Relaxed point defects in Eu6ClF13 (P21/c)

Each is one defect in a periodic cell, named by the atoms that it adds and removes. Nearby atoms may have rearranged, and its site needn't be the most stable one. Unless it was free, the lattice is the bulk crystal's, which may come from another functional.

One interstitial He atom (Cl8Eu48F104He, net moment 320 μB), relaxed in r2SCAN with the lattice free:
161
Lattice="0.1329 -0.0027 -11.3687 0.2011 5.7729 -17.0517 36.4852 0.0105 -5.2157" pbc="T T T"
Cl 17.572 5.72 -29.628
F 24.026 5.213 -29.176
Eu 32.442 5.72 -29.226
F 28.151 4.497 -28.319
F 36.618 4.299 -28.07
F 33.828 4.118 -27.964
F 25.901 5.162 -27.058
Eu 23.538 5.774 -26.839
F 28.119 4.198 -25.477
F 9.223 4.454 -25.536
F 14.974 4.361 -25.392
F 12.085 4.521 -25.403
F 21.839 4.39 -25.291
F 36.595 4.389 -25.225
F 30.859 4.575 -25.097
F 33.797 4.57 -25.122
F 25.866 3.541 -24.218
Eu 1.779 5.762 -24.045
Eu 29.341 2.912 -23.864
Eu 35.225 2.888 -23.835
F 4.41 5.148 -23.792
F 23.959 5.214 -23.49
Eu 32.376 5.724 -23.545
F 9.157 4.279 -22.668
F 14.938 4.362 -22.554
F 12.048 4.543 -22.593
F 28.084 4.497 -22.634
F 21.805 4.318 -22.447
F 36.552 4.299 -22.386
F 30.824 4.118 -22.255
F 33.761 4.122 -22.281
F 6.657 4.802 -22.049
F 2.361 5.098 -21.79
F 25.835 5.163 -21.372
Eu 13.339 2.814 -21.316
Eu 23.472 5.774 -21.153
Eu 20.539 2.896 -21.053
Cl 17.461 2.955 -21.077
F 4.356 3.514 -20.93
Eu 26.288 2.875 -20.82
Eu 32.341 2.971 -20.702
F 23.925 3.49 -20.649
F 34.597 2.239 -20.425
F 30.298 1.925 -20.105
F 28.053 4.2 -19.793
F 9.16 4.372 -19.815
F 12.038 4.113 -19.705
F 14.906 4.295 -19.704
F 21.774 4.395 -19.607
F 36.526 4.395 -19.545
F 30.793 4.577 -19.412
F 33.729 4.573 -19.438
F 6.673 3.75 -19.208
F 2.348 3.573 -18.935
Eu 4.587 2.797 -18.649
F 25.802 3.542 -18.533
F 32.576 2.272 -18.414
Eu 1.707 5.769 -18.366
Eu 10.535 2.872 -18.348
Eu 16.305 2.91 -18.274
Eu 23.44 2.933 -18.312
Eu 7.515 5.746 -18.328
Cl 19.399 2.858 -18.236
Eu 29.274 2.914 -18.18
Eu 35.16 2.893 -18.154
F 4.412 5.14 -18.112
F 34.566 0.679 -17.584
F 30.264 0.995 -17.265
F 12.008 1.478 -17.064
F 6.149 1.663 -17.087
F 9.106 4.239 -16.982
F 14.876 1.489 -16.87
F 11.998 4.131 -16.94
F 14.875 4.29 -16.872
F 21.919 1.484 -16.821
F 21.739 4.323 -16.763
F 24.822 1.684 -16.742
F 27.715 1.601 -16.609
F 30.758 4.119 -16.57
F 6.579 4.778 -16.351
F 2.3 5.1 -16.119
F 32.542 0.648 -15.573
Eu 1.687 2.901 -15.519
Eu 7.627 2.874 -15.472
Eu 20.472 2.898 -15.377
Cl 17.394 2.956 -15.442
Eu 29.24 0.009 -15.339
Eu 35.124 0.026 -15.313
Eu 13.276 2.827 -15.31
F 4.267 3.516 -15.25
Eu 26.221 2.877 -15.135
Eu 32.275 2.971 -15.016
F 23.858 3.492 -14.966
F 10.95 2.364 -14.931
F 34.531 2.238 -14.736
F 30.232 1.925 -14.42
F 6.033 1.211 -14.257
F 3.111 1.208 -14.231
F 0.323 1.409 -14.126
F 15.086 1.515 -13.986
F 21.874 1.452 -13.978
F 24.785 1.247 -13.899
F 8.766 1.464 -13.94
F 27.681 1.325 -13.768
F 6.585 3.822 -13.521
F 2.257 3.559 -13.248
Eu 4.506 2.816 -12.97
F 10.962 0.48 -12.654
F 32.509 2.272 -12.727
Eu 10.484 2.897 -12.671
Eu 13.346 0.008 -12.618
F 12.898 2.416 -12.613
Cl 19.316 2.885 -12.552
Eu 23.37 2.935 -12.629
Eu 16.297 2.964 -12.587
Eu 20.435 0.036 -12.531
Eu 26.187 0.053 -12.293
F 34.499 0.679 -11.895
F 30.198 0.996 -11.579
F 3.085 1.662 -11.395
F 6.002 1.667 -11.401
F 0.295 1.488 -11.279
F 8.718 1.282 -11.158
F 15.06 1.516 -11.216
F 21.841 1.485 -11.138
F 24.753 1.686 -11.058
F 27.648 1.602 -10.925
F 10.909 2.345 -10.401
F 12.926 0.49 -10.334
Eu 4.474 0.064 -10.123
Eu 10.551 0.036 -9.993
F 32.474 0.648 -9.885
Eu 16.155 0.013 -9.767
Eu 1.623 2.899 -9.831
Eu 7.545 2.863 -9.824
Eu 29.174 0.01 -9.654
Cl 19.271 0.071 -9.7
Eu 35.06 0.027 -9.625
F 6.025 1.187 -8.574
F 3.051 1.213 -8.548
F 0.264 1.412 -8.436
F 8.907 1.481 -8.331
F 14.772 1.494 -8.338
F 21.819 1.451 -8.296
F 24.721 1.247 -8.215
F 11.873 1.447 -8.232
F 27.615 1.326 -8.083
Eu 7.472 0.001 -6.956
He 10.322 0.037 -6.951
Eu 13.3 0.041 -6.941
Cl 17.236 0.036 -6.893
Eu 20.376 0.045 -6.847
Eu 26.12 0.053 -6.608
F 3.026 1.667 -5.706
F 0.232 1.487 -5.596
F 8.905 1.379 -5.485
Eu 4.404 0.065 -4.443
Eu 16.086 0.013 -4.041
Eu 10.494 0.059 -3.953
Cl 19.205 0.072 -4.038
F 12.826 0.511 -3.536
